Relaxed structures from a DFT study of these cases:
- Ni in place of one Mo atom 0.6 Å below the Si-terminated Mo3Si(110) surface
- Ni in place of one Mo atom 1.5 Å below the Si-terminated Mo3Si(110) surface
- Ni in place of one Mo atom 2.4 Å below the Si-terminated Mo3Si(110) surface
- Ni in place of one Mo atom 4.1 Å below the Si-terminated Mo3Si(110) surface

They can include metastable forms, forms that only their symmetry keeps from distorting, and reference structures, such as a clean host or a free molecule. Many lattices were held, and may come from another functional. Learned potentials proposed many of the starting structures, and made any amorphous part.

A slab (35 Mo, 1 Ni and 16 Si atoms), relaxed in rev-vdW-DF2 with the first 16 atoms held:
52
Lattice="8.4742 0 0 -2.8247 7.9895 0 0 0 23.9" pbc="T T F"
Si 0 0 5.5
Si 4.237 0 5.5
Si -1.412 3.995 5.5
Si 2.825 3.995 5.5
Mo 6.356 1.498 6.365
Mo 0.706 2.497 6.365
Mo 0.706 5.493 6.365
Mo 3.531 6.491 6.365
Mo 2.119 0 7.23
Mo 3.531 1.997 7.23
Mo 4.943 3.995 7.23
Mo -2.119 5.992 7.23
Mo 7.768 0.499 8.095
Mo -0.706 3.495 8.095
Mo 2.119 4.494 8.095
Mo 2.119 7.49 8.095
Si 1.412 2 8.93
Si 5.651 1.996 8.94
Si 0.002 5.991 8.935
Si 4.235 5.991 8.93
Mo 3.516 0.515 9.835
Mo 3.549 3.483 9.824
Mo 6.336 4.503 9.835
Mo -2.1 7.477 9.839
Mo -0.701 1.992 10.655
Mo 0.706 3.995 10.667
Mo 2.118 5.992 10.667
Mo 3.537 7.987 10.655
Mo 2.115 1.502 11.552
Mo 4.958 2.486 11.575
Mo 4.939 5.495 11.552
Mo -0.698 6.486 11.553
Si 4.24 0.009 12.404
Si 8.464 0.007 12.42
Si 2.827 3.993 12.414
Si 7.054 3.989 12.404
Mo 6.423 1.45 13.273
Mo 0.595 2.529 13.26
Mo 0.81 5.419 13.269
Mo 3.463 6.585 13.26
Mo 3.507 2.014 14.125
Mo 4.919 4.012 14.125
Mo -2.074 5.97 14.107
Mo -0.671 7.955 14.107
Ni 8.058 0.294 14.928
Mo -0.812 3.51 15.072
Mo 2.212 4.429 15.075
Mo 2.069 7.585 15.072
Si 1.289 1.999 15.618
Si 5.697 1.963 15.638
Si 0.106 5.917 15.646
Si 4.195 6.108 15.619

A slab (35 Mo, 1 Ni and 16 Si atoms), relaxed in rev-vdW-DF2 with the first 16 atoms held:
52
Lattice="8.4742 0 0 -2.8247 7.9895 0 0 0 23.9" pbc="T T F"
Si 0 0 5.5
Si 4.237 0 5.5
Si -1.412 3.995 5.5
Si 2.825 3.995 5.5
Mo 6.356 1.498 6.365
Mo 0.706 2.497 6.365
Mo 0.706 5.493 6.365
Mo 3.531 6.491 6.365
Mo 2.119 0 7.23
Mo 3.531 1.997 7.23
Mo 4.943 3.995 7.23
Mo -2.119 5.992 7.23
Mo 7.768 0.499 8.095
Mo -0.706 3.495 8.095
Mo 2.119 4.494 8.095
Mo 2.119 7.49 8.095
Si 1.407 1.999 8.931
Si 5.649 1.996 8.93
Si 0.005 5.991 8.931
Si 4.237 5.994 8.93
Mo 3.508 0.509 9.835
Mo 3.544 3.479 9.829
Mo 6.343 4.511 9.829
Mo -2.096 7.481 9.835
Mo 6.356 0 10.661
Mo 7.759 2.004 10.667
Mo 0.706 3.995 10.686
Mo 2.127 5.985 10.667
Mo 4.941 2.482 11.539
Mo 4.946 5.507 11.539
Mo 2.11 1.509 11.552
Mo -0.698 6.481 11.552
Si 4.236 0.002 12.408
Si 2.884 3.984 12.44
Si 7.002 4.005 12.441
Si -2.824 7.988 12.408
Mo 6.432 1.421 13.268
Mo 0.606 2.56 13.261
Mo 0.806 5.43 13.261
Mo 3.454 6.567 13.269
Ni 4.941 3.996 13.981
Mo 2.118 0 14.097
Mo 3.49 1.998 14.104
Mo -2.077 5.991 14.104
Mo -0.81 3.555 15.034
Mo 2.221 4.435 15.035
Mo 7.831 0.416 15.062
Mo 2.056 7.574 15.062
Si 1.32 2.035 15.641
Si 5.679 2.033 15.598
Si 0.092 5.954 15.641
Si 4.207 5.956 15.598

A slab (35 Mo, 1 Ni and 16 Si atoms), relaxed in rev-vdW-DF2 with the first 16 atoms held:
52
Lattice="8.4742 0 0 -2.8247 7.9895 0 0 0 23.9" pbc="T T F"
Si 0 0 5.5
Si 4.237 0 5.5
Si -1.412 3.995 5.5
Si 2.825 3.995 5.5
Mo 6.356 1.498 6.365
Mo 0.706 2.497 6.365
Mo 0.706 5.493 6.365
Mo 3.531 6.491 6.365
Mo 2.119 0 7.23
Mo 3.531 1.997 7.23
Mo 4.943 3.995 7.23
Mo -2.119 5.992 7.23
Mo 7.768 0.499 8.095
Mo -0.706 3.495 8.095
Mo 2.119 4.494 8.095
Mo 2.119 7.49 8.095
Si 1.409 2.002 8.932
Si 5.651 1.999 8.933
Si 0.003 5.987 8.932
Si 4.236 5.99 8.933
Mo 3.511 0.508 9.833
Mo 3.546 3.486 9.832
Mo 6.341 4.504 9.832
Mo -2.098 7.481 9.833
Mo 6.356 0 10.655
Mo 7.768 1.996 10.673
Mo 0.706 3.995 10.686
Mo 2.119 5.994 10.673
Mo 2.115 1.507 11.545
Mo 4.944 2.474 11.547
Mo 4.942 5.515 11.547
Mo -0.703 6.483 11.545
Si 4.218 0.024 12.442
Si -2.806 7.965 12.442
Si 2.902 4.003 12.451
Si 6.984 3.987 12.451
Mo 0.626 2.558 13.247
Mo 0.786 5.432 13.247
Mo 6.432 1.421 13.256
Mo 3.454 6.568 13.255
Mo 2.119 0 14.076
Mo 3.608 2.137 14.132
Mo 6.279 5.853 14.131
Mo -0.791 3.571 15.041
Mo 2.204 4.418 15.04
Mo 7.82 0.453 15.072
Mo 2.066 7.536 15.072
Ni 4.943 3.994 15.297
Si 1.385 2.01 15.599
Si 0.027 5.979 15.599
Si 5.747 1.912 15.688
Si 4.14 6.077 15.687

A slab (35 Mo, 1 Ni and 16 Si atoms), relaxed in rev-vdW-DF2 with the first 16 atoms held:
52
Lattice="8.4742 0 0 -2.8247 7.9895 0 0 0 23.9" pbc="T T F"
Si 0 0 5.5
Si 4.237 0 5.5
Si -1.412 3.995 5.5
Si 2.825 3.995 5.5
Mo 6.356 1.498 6.365
Mo 0.706 2.497 6.365
Mo 0.706 5.493 6.365
Mo 3.531 6.491 6.365
Mo 2.119 0 7.23
Mo 3.531 1.997 7.23
Mo 4.943 3.995 7.23
Mo -2.119 5.992 7.23
Mo 7.768 0.499 8.095
Mo -0.706 3.495 8.095
Mo 2.119 4.494 8.095
Mo 2.119 7.49 8.095
Si 1.412 2 8.938
Si 5.648 1.998 8.931
Si 0.002 5.991 8.929
Si 4.235 5.992 8.938
Mo 3.511 0.508 9.826
Mo 3.552 3.48 9.845
Mo 6.341 4.51 9.826
Mo -2.102 7.479 9.83
Mo 6.343 0.004 10.659
Mo 7.76 2.008 10.659
Mo 0.708 3.998 10.658
Mo 2.116 5.989 10.659
Mo 2.111 1.489 11.547
Mo 4.959 2.486 11.547
Mo 4.949 5.503 11.547
Mo -0.712 6.495 11.552
Si 4.265 0.017 12.404
Si 8.405 0.049 12.443
Si 2.828 3.992 12.398
Si 7.054 3.963 12.404
Ni 6.523 1.378 13.157
Mo 0.796 5.429 13.247
Mo 0.625 2.536 13.263
Mo 3.467 6.554 13.263
Mo 3.531 1.993 14.08
Mo 4.947 3.996 14.08
Mo -2.109 5.992 14.085
Mo -0.703 7.98 14.085
Mo 7.941 0.377 15.048
Mo -0.756 3.557 15.023
Mo 2.232 4.414 15.049
Mo 2.044 7.517 15.023
Si 5.83 1.87 15.367
Si 0.093 5.926 15.621
Si 1.364 2.026 15.654
Si 4.193 6.028 15.654

A slab (35 Mo, 1 Ni and 16 Si atoms), relaxed in rev-vdW-DF2 with the first 16 atoms held:
52
Lattice="8.4742 0 0 -2.8247 7.9895 0 0 0 23.9" pbc="T T F"
Si 0 0 5.5
Si 4.237 0 5.5
Si -1.412 3.995 5.5
Si 2.825 3.995 5.5
Mo 6.356 1.498 6.365
Mo 0.706 2.497 6.365
Mo 0.706 5.493 6.365
Mo 3.531 6.491 6.365
Mo 2.119 0 7.23
Mo 3.531 1.997 7.23
Mo 4.943 3.995 7.23
Mo -2.119 5.992 7.23
Mo 7.768 0.499 8.095
Mo -0.706 3.495 8.095
Mo 2.119 4.494 8.095
Mo 2.119 7.49 8.095
Si 1.411 2.007 8.926
Si 0.006 5.988 8.933
Si 4.228 5.99 8.926
Si 5.641 2.004 8.964
Mo 3.509 0.526 9.82
Mo 3.534 3.493 9.831
Mo 6.323 4.505 9.82
Mo -2.104 7.48 9.828
Mo -0.694 1.998 10.659
Mo 0.704 3.997 10.668
Mo 2.116 5.994 10.669
Mo 3.534 7.978 10.659
Ni 5.022 2.437 11.445
Mo 2.124 1.526 11.541
Mo 4.919 5.479 11.541
Mo -0.705 6.491 11.538
Si 0 0 12.393
Si 4.247 0.07 12.376
Si 2.863 3.968 12.391
Si 6.999 3.962 12.376
Mo 6.434 1.443 13.246
Mo 0.607 2.569 13.25
Mo 0.786 5.436 13.243
Mo 3.429 6.561 13.25
Mo 3.506 2.015 14.098
Mo 4.919 4.012 14.098
Mo -2.122 6.003 14.092
Mo -0.718 7.989 14.092
Mo -0.792 3.549 15.044
Mo 2.04 7.553 15.044
Mo 7.812 0.468 15.055
Mo 2.162 4.464 15.051
Si 5.688 1.97 15.611
Si 1.335 2.05 15.618
Si 0.055 5.953 15.62
Si 4.162 6.047 15.618
